Relaxed crystal structures

Y7H2O7F5 (R3), relaxed in r2SCAN:
{"group": "R3", "cell": {"a": 10.03, "c": 18.82}, "sites": [["Y", "3a", 0, 0, 0.2416], ["Y", "9b", 0.2845, 0.8566, 0.2408], ["Y", "9b", 0.7149, 0.1423, 0.2405], ["Y", "3a", 0, 0, 0.7573], ["Y", "9b", 0.2862, 0.8575, 0.7568], ["Y", "9b", 0.7138, 0.1433, 0.7562], ["O", "3a", 0, 0, 0.1186], ["O", "9b", 0.2864, 0.8565, 0.1194], ["O", "9b", 0.7157, 0.1437, 0.1195], ["O", "3a", 0, 0, 0.8777], ["O", "9b", 0.2868, 0.8571, 0.8781], ["O", "9b", 0.7133, 0.1414, 0.8781], ["H", "3a", 0, 0, 0.3682], ["F", "9b", 0.2826, 0.8561, 0.3674], ["F", "9b", 0.7149, 0.1405, 0.3675], ["F", "3a", 0, 0, 0.6294], ["F", "9b", 0.2856, 0.857, 0.6297], ["H", "9b", 0.7134, 0.1459, 0.628]]}

Y14H3O14F11 (R3), relaxed in r2SCAN:
{"group": "R3", "cell": {"a": 10.033, "c": 18.854}, "sites": [["Y", "3a", 0, 0, 0.2412], ["Y", "9b", 0.2838, 0.8564, 0.241], ["Y", "9b", 0.7147, 0.142, 0.2409], ["Y", "3a", 0, 0, 0.7578], ["Y", "9b", 0.2863, 0.8576, 0.7572], ["Y", "9b", 0.7143, 0.1424, 0.757], ["O", "3a", 0, 0, 0.119], ["O", "9b", 0.2858, 0.857, 0.1201], ["O", "9b", 0.7156, 0.1436, 0.1199], ["O", "3a", 0, 0, 0.878], ["O", "9b", 0.2863, 0.8568, 0.8785], ["O", "9b", 0.714, 0.1421, 0.878], ["F", "3a", 0, 0, 0.3669], ["F", "9b", 0.2826, 0.8561, 0.3681], ["F", "9b", 0.7149, 0.1405, 0.3679], ["F", "3a", 0, 0, 0.6298], ["F", "9b", 0.2855, 0.8572, 0.6301], ["H", "9b", 0.7144, 0.1428, 0.6271]]}

Y4Si2O7N2 (P21/c), relaxed in r2SCAN:
{"group": "P2_1/c", "cell": {"a": 7.604, "b": 10.269, "c": 10.882, "beta": 108.8}, "sites": [["Y", "4e", 0.5161, 0.1, 0.7802], ["Y", "4e", 0.0268, 0.0903, 0.8104], ["Y", "4e", 0.3251, 0.125, 0.4344], ["Y", "4e", 0.8506, 0.1296, 0.4266], ["Si", "4e", 0.2337, 0.1859, 0.1292], ["Si", "4e", 0.6504, 0.1796, 0.1169], ["O", "4e", 0.7986, 0.2368, 0.7345], ["O", "4e", 0.2325, 0.2273, 0.7602], ["O", "4e", 0.2262, 0.0339, 0.1788], ["N", "4e", 0.0825, 0.2255, 0.9861], ["N", "4e", 0.4463, 0.2321, 0.1248], ["O", "4e", 0.6542, 0.2117, 0.9707], ["O", "4e", 0.6973, 0.0263, 0.1566], ["O", "4e", 0.0705, 0.9976, 0.3924], ["O", "4e", 0.5756, 0.0175, 0.3983]]}

Y4Si2O7N2 (P21/c), relaxed in r2SCAN:
{"group": "P2_1/c", "cell": {"a": 7.57, "b": 10.396, "c": 10.849, "beta": 110.1}, "sites": [["Y", "4e", 0.5132, 0.1061, 0.7827], ["Y", "4e", 0.0336, 0.089, 0.8111], ["Y", "4e", 0.3295, 0.1226, 0.4273], ["Y", "4e", 0.8403, 0.1231, 0.4194], ["Si", "4e", 0.2306, 0.1891, 0.132], ["Si", "4e", 0.6483, 0.1875, 0.1184], ["O", "4e", 0.7824, 0.2245, 0.7422], ["N", "4e", 0.2332, 0.225, 0.7648], ["O", "4e", 0.216, 0.0334, 0.1579], ["O", "4e", 0.0706, 0.2272, 0.9892], ["N", "4e", 0.432, 0.2336, 0.1066], ["O", "4e", 0.6712, 0.2166, 0.9774], ["O", "4e", 0.7037, 0.0394, 0.1689], ["O", "4e", 0.0724, 0.9986, 0.393], ["O", "4e", 0.5696, 0.0183, 0.3938]]}

Y7H2O7F5 (P-1), relaxed in r2SCAN:
{"group": "P-1", "cell": {"a": 8.542, "b": 8.539, "c": 8.538, "alpha": 71.92, "beta": 71.93, "gamma": 71.91}, "sites": [["Y", "2i", 0.2419, 0.2421, 0.2414], ["Y", "2i", 0.5272, 0.8137, 0.3842], ["Y", "2i", 0.8129, 0.3849, 0.5274], ["Y", "2i", 0.0996, 0.9541, 0.6712], ["Y", "2i", 0.3847, 0.5278, 0.8152], ["Y", "2i", 0.6699, 0.1007, 0.9572], ["Y", "2i", 0.9573, 0.6709, 0.0983], ["O", "2i", 0.1188, 0.1222, 0.1205], ["O", "2i", 0.4068, 0.6934, 0.2629], ["O", "2i", 0.6923, 0.2642, 0.4063], ["O", "2i", 0.9786, 0.8348, 0.5486], ["O", "2i", 0.2639, 0.4054, 0.692], ["O", "2i", 0.5503, 0.976, 0.836], ["O", "2i", 0.834, 0.5486, 0.9782], ["F", "2i", 0.371, 0.3692, 0.3654], ["F", "2i", 0.6551, 0.9406, 0.5122], ["F", "2i", 0.9408, 0.512, 0.6548], ["F", "2i", 0.2267, 0.0799, 0.7993], ["H", "2i", 0.5094, 0.655, 0.9458], ["H", "2i", 0.7951, 0.2312, 0.0865], ["F", "2i", 0.0848, 0.798, 0.2224]]}

Y7H2O7F5 (C2/m), relaxed in r2SCAN:
{"group": "C2/m", "cell": {"a": 45.952, "b": 3.79, "c": 6.646, "beta": 109.23}, "sites": [["Y", "4i", 0.0344, 0, 0.7276], ["Y", "4i", 0.1769, 0, 0.723], ["Y", "4i", 0.3206, 0, 0.7262], ["Y", "4i", 0.464, 0, 0.7318], ["Y", "4i", 0.6052, 0, 0.7223], ["Y", "4i", 0.7487, 0, 0.7248], ["Y", "4i", 0.8925, 0, 0.7287], ["O", "4i", 0.0167, 0, 0.357], ["O", "4i", 0.1596, 0, 0.3619], ["O", "4i", 0.3033, 0, 0.3645], ["O", "4i", 0.4465, 0, 0.3635], ["O", "4i", 0.5877, 0, 0.3574], ["O", "4i", 0.7315, 0, 0.3628], ["O", "4i", 0.8753, 0, 0.3658], ["H", "4i", 0.0517, 0, 0.1062], ["F", "4i", 0.1953, 0, 0.1075], ["F", "4i", 0.339, 0, 0.1112], ["H", "4i", 0.4812, 0, 0.1059], ["F", "4i", 0.6238, 0, 0.1057], ["F", "4i", 0.7673, 0, 0.1088], ["F", "4i", 0.9106, 0, 0.1077]]}
